Relaxed surfaces of CuAl2Cr3S8 (R3m)

Miller indices refer to the conventional cell with roughly a = 7.1 Å, c = 17.3 Å. A slab's termination, or an adsorbate's site, needn't be the most stable one. Unless it was free, the lattice is the bulk crystal's, which may come from another functional.

A (01-12) slab (8 Al, 12 Cr, 4 Cu and 32 S atoms, net moment 0.6 μB), relaxed in r2SCAN with the first 28 atoms held:
56
Lattice="7.0305 0 0 0 7.0321 0 0 0 32.9875" pbc="T T F"
Cu 3.513 3.516 12.102
S 0.045 1.645 13.286
S 0.045 5.387 13.286
Al 1.88 0 13.42
Cr 5.255 0 13.372
S 3.555 1.653 13.428
S 3.555 5.379 13.428
Al 0.023 3.516 14.588
S 5.188 0 15.747
S 1.904 0 15.772
Cr 3.546 1.71 15.801
Cr 3.546 5.322 15.801
S 1.887 3.516 15.887
S 5.204 3.516 15.924
Cu 0.02 0 17.063
S 3.583 1.871 18.248
S 3.583 5.161 18.248
Cr 1.762 3.516 18.334
S 0.062 1.863 18.39
Al 5.418 3.516 18.382
S 0.062 5.169 18.39
Al 3.56 0 19.55
S 1.696 3.516 20.709
S 5.442 3.516 20.734
S 5.425 0 20.849
Cr 0.053 1.806 20.763
Cr 0.053 5.226 20.763
S 1.711 0 20.886
Cu 0.005 0 8.234
S 3.556 1.865 8.184
S 3.556 5.167 8.184
S 7.014 2.065 8.368
S 7.014 4.967 8.368
Cr 1.84 3.516 8.524
Al 5.134 3.516 8.709
Al 3.551 0 9.515
Cr 0.028 1.809 10.837
Cr 0.028 5.223 10.837
S 1.692 0 10.9
S 5.389 0 10.886
S 1.663 3.516 10.857
S 5.419 3.516 10.942
Cu 3.555 3.516 22.009
S 0.087 1.662 23.213
S 0.087 5.37 23.213
Cr 5.32 0 23.291
S 3.59 1.632 23.269
S 3.59 5.4 23.269
Al 1.853 0 23.434
Al 0.08 3.516 24.648
Cr 3.608 1.741 25.544
Cr 3.608 5.291 25.544
S 5.206 0 25.644
S 2.004 0 25.743
S 1.988 3.516 25.853
S 5.222 3.516 25.879

A (01-12) slab (8 Al, 12 Cr, 4 Cu and 32 S atoms, net moment 0.6 μB), relaxed in r2SCAN with the first 28 atoms held:
56
Lattice="7.0305 0 0 0 7.0321 0 0 0 32.9418" pbc="T T F"
S 3.583 1.871 12.102
S 3.583 5.161 12.102
S 0.062 1.863 12.244
Cr 1.762 3.516 12.188
Al 5.418 3.516 12.235
S 0.062 5.169 12.244
Al 3.56 0 13.403
Cr 0.053 1.806 14.616
S 1.696 3.516 14.562
S 5.442 3.516 14.587
Cr 0.053 5.226 14.616
S 1.711 0 14.739
S 5.425 0 14.702
Cu 3.557 3.516 15.879
Cr 5.3 0 17.149
S 0.09 1.645 17.063
S 0.09 5.387 17.063
Al 1.925 0 17.197
S 3.6 1.653 17.205
S 3.6 5.379 17.205
Al 0.067 3.516 18.365
S 1.949 0 19.549
S 5.233 0 19.524
Cr 3.591 1.71 19.578
Cr 3.591 5.322 19.578
S 1.932 3.516 19.664
S 5.248 3.516 19.701
Cu 0.064 0 20.84
S 0.035 1.604 7.072
S 0.035 5.428 7.072
S 3.52 1.579 7.289
S 3.52 5.453 7.289
Cr 5.285 0 7.407
Al 1.745 0 7.54
Al 0.026 3.516 8.306
Cr 3.535 1.724 9.642
Cr 3.535 5.309 9.642
S 5.172 0 9.683
S 1.869 3.516 9.73
S 1.908 0 9.798
S 5.21 3.516 9.753
Cu 7.01 0 10.974
S 0.103 1.866 22.1
S 3.631 1.869 22.059
Cr 1.802 3.516 22.09
Al 5.441 3.516 22.139
S 0.103 5.166 22.1
S 3.631 5.163 22.059
Al 3.623 0 23.424
Cr 0.11 1.681 24.411
Cr 0.11 5.352 24.411
S 1.592 3.516 24.542
S 5.648 3.516 24.579
S 1.772 0 24.746
S 5.477 0 24.74
Cu 3.613 3.516 24.981

A (01-15) slab (16 Al, 24 Cr, 8 Cu and 64 S atoms), relaxed in r2SCAN with the first 40 atoms held:
112
Lattice="12.1624 0 0 -4.0048 13.4419 0 0 0 26.9756" pbc="T T F"
Cr 4.045 1.186 11.544
Cr 2.043 7.907 11.544
S 6.135 0.105 12.237
S 5.196 3.244 12.225
S 4.132 6.826 12.237
S 3.193 9.965 12.225
S 0.165 0.026 12.279
S -1.838 6.747 12.279
S -0.915 3.366 12.384
S -2.917 10.087 12.384
Cu 8.165 6.087 12.641
Cu 6.163 12.808 12.641
Cr 1.081 2.089 13.007
Cr 0.065 5.528 13.004
Cr -0.921 8.81 13.007
Cr -1.937 12.249 13.004
Al 7.202 2.139 13.142
Al 5.199 8.86 13.142
Al 4.113 4.869 13.405
Al 2.11 11.59 13.405
S 3.018 0.879 13.66
S 1.016 7.6 13.66
S 1.969 4.224 13.834
S -0.034 10.945 13.834
S 9.121 0.987 13.865
S 8.171 4.157 13.868
S 7.119 7.708 13.865
S 6.168 10.877 13.868
Cr 10.139 3.017 14.545
Cr 8.137 9.738 14.545
S 0.066 1.936 15.238
S -0.872 5.075 15.226
S -1.936 8.657 15.238
S -2.875 11.796 15.226
S 6.259 1.857 15.279
S 4.256 8.578 15.279
S 5.179 5.196 15.384
S 3.177 11.917 15.384
Cu 4.099 1.197 15.642
Cu 2.097 7.918 15.642
Al 5.563 5.317 7.693
Al 3.561 12.038 7.693
S 8.241 0.632 7.822
S 7.25 3.99 7.814
S 6.239 7.353 7.822
S 5.247 10.711 7.814
Cr 8.138 6.088 8.701
Cr 6.136 12.809 8.701
S 11.313 1.423 9.099
S 10.245 5.015 9.1
S 9.311 8.144 9.099
S 8.243 11.736 9.1
S 4.17 4.899 9.307
S 2.167 11.62 9.307
S 5.175 1.546 9.421
S 3.172 8.267 9.421
Cr 7.126 0.338 10.037
Cr 6.156 3.617 10.03
Cr 5.124 7.059 10.037
Cr 4.154 10.338 10.03
Cu 2.196 4.289 10.119
Cu 0.193 11.01 10.119
Al 0.873 0.235 10.184
Al -1.13 6.956 10.184
Al 10.263 3.065 10.332
Al 8.261 9.786 10.332
S 7.063 5.763 10.7
S 5.061 12.484 10.7
S 2.052 2.233 10.805
S 8.084 2.408 10.821
S 0.952 5.938 10.802
S 0.049 8.954 10.805
S 6.082 9.129 10.821
S -1.05 12.659 10.802
Cr 8.175 0.568 16.049
Cr 6.173 7.289 16.049
Al 1.077 3.95 16.141
Cr 7.144 3.992 16.056
Al -0.926 10.671 16.141
Cr 5.142 10.713 16.056
Al -1.966 6.696 16.493
Al -3.968 13.417 16.493
S 9.017 2.685 16.614
S 7.014 9.406 16.614
S 3.068 2.835 16.816
S 2.13 5.975 16.816
S 1.066 9.556 16.816
S 0.127 12.696 16.816
S 8.095 6.066 16.871
S 6.093 12.787 16.871
Cr 4.141 4.864 17.567
Cr 2.139 11.585 17.567
Cu 10.48 3.124 18.027
Cu 8.477 9.845 18.027
S 7.186 0.194 18.21
Al 5.5 1.617 18.23
S 6.139 3.725 18.233
S 5.184 6.915 18.21
Al 3.498 8.337 18.23
S 4.136 10.446 18.233
S 0.288 3.716 18.402
S -1.715 10.437 18.402
S 1.11 0.3 18.451
S -0.893 7.021 18.451
Cr 2.2 2.414 18.905
Cr 1.177 5.852 18.904
Cr 0.198 9.135 18.905
Cr -0.825 12.573 18.904
S 3.006 4.526 19.645
S 1.004 11.247 19.645
S 3.999 1.163 19.817
S 1.996 7.884 19.817

A (11-23) slab (16 Al, 24 Cr, 8 Cu and 64 S atoms), relaxed in r2SCAN with the first 40 atoms held:
112
Lattice="12.1624 0 0 4.0566 13.4732 0 0 0 26.9723" pbc="T T F"
Cu 6.111 5.508 11.252
Cu 8.139 12.244 11.252
S 7.208 1.534 11.524
S 9.236 8.27 11.524
S 1.097 1.62 11.705
S 2.078 4.812 11.727
S 8.27 4.885 11.676
S 3.125 8.356 11.705
S 4.106 11.549 11.727
S 10.299 11.621 11.676
Cr 12.151 3.704 12.375
Cr 14.179 10.44 12.375
S 3.981 2.522 13.128
S 10.182 2.583 13.083
S 11.124 5.728 13.062
S 6.009 9.258 13.128
S 12.211 9.32 13.083
S 13.152 12.465 13.062
S 5.064 5.862 13.252
S 7.093 12.598 13.252
Al 6.124 1.847 13.508
Al 8.152 8.584 13.508
Cr 9.187 4.597 13.844
Cr 11.215 11.334 13.844
Cr 2.077 1.19 13.913
Al 3.145 4.694 13.95
Cr 4.105 7.926 13.913
Al 5.173 11.431 13.95
Cu 10.177 0.613 14.246
Cu 12.205 7.35 14.246
S 1.139 3.376 14.518
S 3.168 10.112 14.518
S 7.191 3.462 14.699
S 2.202 6.727 14.67
S 8.172 6.654 14.721
S 9.219 10.198 14.699
S 10.201 13.391 14.721
S 4.231 13.463 14.67
Cr 6.083 5.546 15.369
Cr 8.111 12.282 15.369
S 5.97 5.575 7.131
S 7.998 12.312 7.131
S 4.984 2.17 7.262
S 7.013 8.907 7.262
Cr 4.184 4.272 8.024
Cr 6.213 11.009 8.024
Al 3.23 0.824 8.136
Al 5.258 7.56 8.136
S 2.3 2.97 8.536
S 3.159 6.434 8.469
S 4.328 9.707 8.536
S 5.187 13.17 8.469
S 8.129 2.979 8.72
Al 7.504 5.089 8.691
S 9.177 6.52 8.722
S 10.157 9.716 8.72
Al 9.532 11.826 8.691
S 11.205 13.257 8.722
Cu 12.543 3.634 8.962
Cu 14.571 10.371 8.962
Cr 6.115 1.845 9.353
Cr 8.143 8.582 9.353
S 10.077 0.648 10.087
S 5.055 3.876 10.111
S 12.105 7.385 10.087
S 7.084 10.613 10.111
S 4.15 0.75 10.212
S 6.178 7.487 10.212
S 11.024 4.054 10.31
S 13.052 10.79 10.31
Al 0.024 0.009 10.433
Al 2.053 6.746 10.433
Al 9.177 2.735 10.869
Cr 3.084 2.764 10.863
Cr 10.174 6.149 10.891
Cr 5.112 9.501 10.863
Al 11.206 9.472 10.869
Cr 12.202 12.886 10.891
S 2.978 0.8 16.102
S 10.118 4.332 16.114
S 4.091 4.482 16.124
S 5.006 7.537 16.102
S 12.147 11.068 16.114
S 6.119 11.218 16.124
S 9.053 0.951 16.192
S 11.081 7.688 16.192
Al 12.275 3.672 16.56
Al 14.303 10.408 16.56
Cu 4.262 2.411 16.845
Cr 2.968 6.491 16.804
Cu 6.291 9.147 16.845
Cr 4.996 13.228 16.804
Cr 8.183 3.1 16.866
Al 9.174 6.42 16.933
Cr 10.211 9.837 16.866
Al 11.202 13.157 16.933
S 7.255 5.213 17.477
S 9.283 11.95 17.477
S 6.242 1.867 17.698
S 8.27 8.603 17.698
S 12.263 1.754 17.789
S 13.314 5.295 17.779
S 14.292 8.49 17.789
S 15.342 12.032 17.779
Cr 10.182 0.642 18.154
Cr 12.21 7.379 18.154
S 9.229 2.677 19.032
S 11.257 9.413 19.032
S 10.302 6.241 19.101
S 12.331 12.978 19.101
Cr 7.441 1.498 19.539
Cr 9.469 8.235 19.539
